Relaxed structures: Fm-3m Cu(110) on Pnma GdScO3(100)

9 cells of Cu(110) on 2 of GdScO3(100), with [1-1-4] along [010]; the film is strained by +4.5% and +1.8% in the plane and −1.9% along its normal. The learned potential PET-MAD placed the film on the substrate, for up to three pairs of terminations. DFT then relaxed up to 6 Å on each side of the interface, with the rest of the substrate held and the rest of the film rigid, and the same atoms of each slab alone.

The strained slab of Fm-3m Cu(110) alone (Cu90), relaxed in r2SCAN+rVV10:
90
Lattice="0 7.9097 0 -10.9026 0 0 0 0 24" pbc="T T F"
Cu -2.615 0.708 6.567
Cu -5.038 1.587 6.567
Cu -7.461 2.466 6.567
Cu -9.884 3.345 6.567
Cu -1.404 4.224 6.567
Cu -3.827 5.103 6.567
Cu -6.25 5.981 6.567
Cu -8.672 6.86 6.567
Cu -0.193 7.739 6.567
Cu -6.855 0.269 7.636
Cu -9.278 1.148 7.636
Cu -0.798 2.027 7.636
Cu -3.221 2.906 7.636
Cu -5.644 3.785 7.636
Cu -8.066 4.663 7.636
Cu -10.489 5.542 7.636
Cu -2.01 6.421 7.636
Cu -4.432 7.3 7.636
Cu -2.615 0.709 8.938
Cu -5.038 1.588 8.938
Cu -7.461 2.467 8.938
Cu -9.883 3.346 8.938
Cu -1.404 4.225 8.938
Cu -3.826 5.103 8.938
Cu -6.249 5.982 8.938
Cu -8.672 6.861 8.938
Cu -0.192 7.74 8.938
Cu -6.856 0.27 10.143
Cu -9.279 1.149 10.143
Cu -0.799 2.028 10.143
Cu -3.222 2.907 10.143
Cu -5.644 3.786 10.143
Cu -8.067 4.665 10.143
Cu -10.49 5.543 10.143
Cu -2.01 6.422 10.143
Cu -4.433 7.301 10.143
Cu -2.618 0.711 11.377
Cu -5.04 1.589 11.377
Cu -7.463 2.468 11.377
Cu -9.886 3.347 11.377
Cu -1.406 4.226 11.377
Cu -3.829 5.105 11.377
Cu -6.252 5.984 11.377
Cu -8.675 6.863 11.377
Cu -0.195 7.741 11.377
Cu -6.858 0.272 12.611
Cu -9.281 1.151 12.611
Cu -0.801 2.03 12.611
Cu -3.224 2.908 12.611
Cu -5.647 3.787 12.611
Cu -8.07 4.666 12.611
Cu -10.493 5.545 12.611
Cu -2.013 6.424 12.611
Cu -4.436 7.303 12.611
Cu -2.616 0.71 13.828
Cu -5.039 1.589 13.828
Cu -7.462 2.468 13.828
Cu -9.885 3.347 13.828
Cu -1.405 4.225 13.828
Cu -3.828 5.104 13.828
Cu -6.25 5.983 13.828
Cu -8.673 6.862 13.828
Cu -0.194 7.741 13.828
Cu -6.853 0.269 15.028
Cu -9.276 1.148 15.028
Cu -0.796 2.027 15.028
Cu -3.219 2.906 15.028
Cu -5.642 3.784 15.028
Cu -8.064 4.663 15.028
Cu -10.487 5.542 15.028
Cu -2.007 6.421 15.028
Cu -4.43 7.3 15.028
Cu -2.615 0.706 16.327
Cu -5.037 1.585 16.327
Cu -7.46 2.463 16.327
Cu -9.883 3.342 16.327
Cu -1.403 4.221 16.327
Cu -3.826 5.1 16.327
Cu -6.249 5.979 16.327
Cu -8.672 6.858 16.327
Cu -0.192 7.736 16.327
Cu -6.856 0.265 17.401
Cu -9.279 1.144 17.401
Cu -0.799 2.023 17.401
Cu -3.222 2.902 17.401
Cu -5.645 3.78 17.401
Cu -8.068 4.659 17.401
Cu -10.49 5.538 17.401
Cu -2.01 6.417 17.401
Cu -4.433 7.296 17.401
